Relaxed crystal structures

Sc2S3 (Fddd), no spin, relaxed in r2SCAN:
{"group": "Fddd", "origin": 2, "cell": {"a": 10.419, "b": 7.414, "c": 22.12}, "sites": [["Sc", "16g", 0.125, 0.125, 0.0414], ["Sc", "16g", 0.125, 0.125, 0.3774], ["S", "16f", 0.125, 0.3653, 0.125], ["S", "32h", 0.3702, 0.1334, 0.0444]]}

Pd2ZrS4 (I41/a), relaxed in r2SCAN:
{"group": "I4_1/a", "origin": 2, "cell": {"a": 6.642, "c": 11.475}, "sites": [["Zr", "4a", 0, 0.25, 0.125], ["Pd", "8d", 0, 0, 0.5], ["S", "16f", 0.1853, 0.9079, 0.0707]]}

Ni2ZrS4 (I41/a), relaxed in r2SCAN:
{"group": "I4_1/a", "origin": 2, "cell": {"a": 6.439, "c": 11.094}, "sites": [["Zr", "4a", 0, 0.25, 0.125], ["Ni", "8d", 0, 0, 0.5], ["S", "16f", 0.2019, 0.9005, 0.0731]]}

ZrTaS3 (P6322), relaxed in r2SCAN:
{"group": "P6_322", "cell": {"a": 5.905, "c": 12.966}, "sites": [["Zr", "2a", 0, 0, 0], ["Zr", "2c", "1/3", "2/3", 0.25], ["Ta", "4f", "1/3", "2/3", 0.9993], ["S", "12i", 0.3439, 0.0017, 0.1222]]}

NiZrS2 (C2/m), relaxed in r2SCAN:
{"group": "I2/m", "cell": {"a": 6.266, "b": 3.725, "c": 11.678, "beta": 88.61}, "sites": [["Zr", "4i", 0.5081, 0, 0.2548], ["Ni", "4i", 0.8287, 0, 0.0769], ["S", "4i", 0.1753, 0, 0.1217], ["S", "4i", 0.1618, 0, 0.6176]]}
